Relaxed surfaces of TiO2 (Pbcn)

Miller indices refer to the conventional cell with roughly a = 4.5 Å, b = 5.5 Å, c = 4.9 Å. A slab's termination, or an adsorbate's site, needn't be the most stable one. Unless it was free, the lattice is the bulk crystal's, which may come from another functional.

A (111) slab with CO added as an adsorbate (CO25Ti12), relaxed in r2SCAN+U with the first 12 atoms held:
38
Lattice="6.6941 0 0 3.0912 6.442 0 0 0 22.8467" pbc="T T F"
O 3.229 5.818 6.184
O 5.254 3.789 6.54
O 7.374 5.568 6.522
O 2.277 3.337 7.033
Ti 7.007 3.893 7.116
Ti 5.555 0.319 7.187
O 6.996 1.796 7.189
Ti 3.801 4.55 7.302
Ti 2.086 1.529 7.752
O 4.042 1.453 7.939
O 5.062 6.062 8.166
O 9.124 5.803 8.632
O 6.86 4.071 8.959
O 4.241 3.863 9.218
O 2.06 2.065 9.488
Ti 4.097 2.157 9.793
Ti 5.547 5.336 9.799
O 5.898 1.691 10.087
O 3.891 0.021 10.262
Ti 7.306 2.859 10.542
Ti 8.807 6.004 10.529
O 4.114 6.103 10.879
O 8.62 4.31 11.133
O 5.994 4.088 11.38
O 3.734 2.355 11.697
O 1.112 2.097 12.147
O 5.721 0.278 12.422
Ti 0.98 0.204 12.677
Ti 2.348 3.61 13.044
Ti 4.206 1.376 13.117
Ti 5.837 4.241 13.208
O 5.877 6.346 13.208
O 3.896 4.806 13.29
O 7.582 4.321 13.827
O 5.44 2.578 13.856
O 2.913 2.339 14.151
C 0.655 0.995 14.929
O 7.258 1.274 16.012

A (111) slab with CO added as an adsorbate (CO25Ti12), relaxed in r2SCAN+U with the first 12 atoms held:
38
Lattice="6.6941 0 0 3.0912 6.442 0 0 0 22.8467" pbc="T T F"
O 3.229 5.818 6.184
O 5.254 3.789 6.54
O 7.374 5.568 6.522
O 2.277 3.337 7.033
Ti 7.007 3.893 7.116
Ti 5.555 0.319 7.187
O 6.996 1.796 7.189
Ti 3.801 4.55 7.302
Ti 2.086 1.529 7.752
O 4.042 1.453 7.939
O 5.062 6.062 8.166
O 9.124 5.803 8.632
O 6.866 4.068 8.959
O 4.238 3.859 9.221
O 2.053 2.065 9.493
Ti 4.08 2.158 9.848
Ti 5.553 5.302 9.77
O 5.89 1.694 10.093
O 3.879 0.026 10.251
Ti 8.767 6.007 10.526
Ti 7.305 2.854 10.557
O 4.118 6.103 10.846
O 8.621 4.309 11.128
O 5.996 4.1 11.376
O 3.745 2.322 11.735
O 1.106 2.102 12.165
O 5.741 0.289 12.414
Ti 0.989 0.192 12.58
Ti 2.368 3.606 13.051
Ti 4.26 1.399 13.238
Ti 5.852 4.301 13.205
O 5.84 6.356 13.225
O 3.887 4.819 13.284
O 7.602 4.362 13.81
O 5.47 2.639 13.879
O 2.917 2.36 14.185
C 4.71 0.26 15.37
O 7.953 6.285 16.401

A (111) slab with CO added as an adsorbate (CO25Ti12), relaxed in r2SCAN+U with the first 12 atoms held:
38
Lattice="6.6941 0 0 3.0912 6.442 0 0 0 22.8467" pbc="T T F"
O 3.229 5.818 6.184
O 5.254 3.789 6.54
O 7.374 5.568 6.522
O 2.277 3.337 7.033
Ti 7.007 3.893 7.116
Ti 5.555 0.319 7.187
O 6.996 1.796 7.189
Ti 3.801 4.55 7.302
Ti 2.086 1.529 7.752
O 4.042 1.453 7.939
O 5.062 6.062 8.166
O 9.124 5.803 8.632
O 6.865 4.071 8.961
O 4.241 3.864 9.216
O 2.053 2.071 9.486
Ti 4.087 2.158 9.796
Ti 5.567 5.301 9.781
O 5.89 1.697 10.087
O 3.886 0.028 10.263
Ti 8.777 6.005 10.518
Ti 7.285 2.872 10.58
O 4.124 6.107 10.84
O 8.638 4.313 11.124
O 6.013 4.108 11.41
O 3.736 2.347 11.703
O 1.119 2.098 12.166
O 5.749 0.287 12.415
Ti 1.002 0.184 12.575
Ti 2.387 3.602 13.039
Ti 4.22 1.37 13.123
O 5.87 6.399 13.211
Ti 5.868 4.254 13.306
O 3.898 4.821 13.262
O 5.493 2.567 13.846
O 7.637 4.354 13.817
O 2.969 2.365 14.168
C 5.464 4.624 15.658
O 5.233 4.638 16.757

A (111) slab with CO added as an adsorbate (CO25Ti12), relaxed in r2SCAN+U with the first 12 atoms held:
38
Lattice="6.6941 0 0 3.0912 6.442 0 0 0 22.8467" pbc="T T F"
O 3.229 5.818 6.184
O 5.254 3.789 6.54
O 7.374 5.568 6.522
O 2.277 3.337 7.033
Ti 7.007 3.893 7.116
Ti 5.555 0.319 7.187
O 6.996 1.796 7.189
Ti 3.801 4.55 7.302
Ti 2.086 1.529 7.752
O 4.042 1.453 7.939
O 5.062 6.062 8.166
O 9.124 5.803 8.632
O 6.86 4.075 8.961
O 4.239 3.862 9.231
O 2.058 2.059 9.49
Ti 4.103 2.135 9.8
Ti 5.528 5.316 9.798
O 5.91 1.684 10.078
O 3.875 0.041 10.269
Ti 7.325 2.887 10.547
Ti 8.795 6.036 10.535
O 4.114 6.113 10.875
O 8.628 4.309 11.116
O 6.001 4.092 11.382
O 3.742 2.373 11.709
O 1.116 2.108 12.165
O 5.718 0.273 12.41
Ti 0.989 0.22 12.665
Ti 2.37 3.614 13.028
Ti 4.216 1.397 13.132
Ti 5.857 4.264 13.216
O 5.886 6.357 13.155
O 3.901 4.817 13.312
O 5.484 2.591 13.833
O 7.611 4.354 13.813
O 2.938 2.341 14.157
C 0.698 0.963 14.93
O 0.628 1.22 16.02
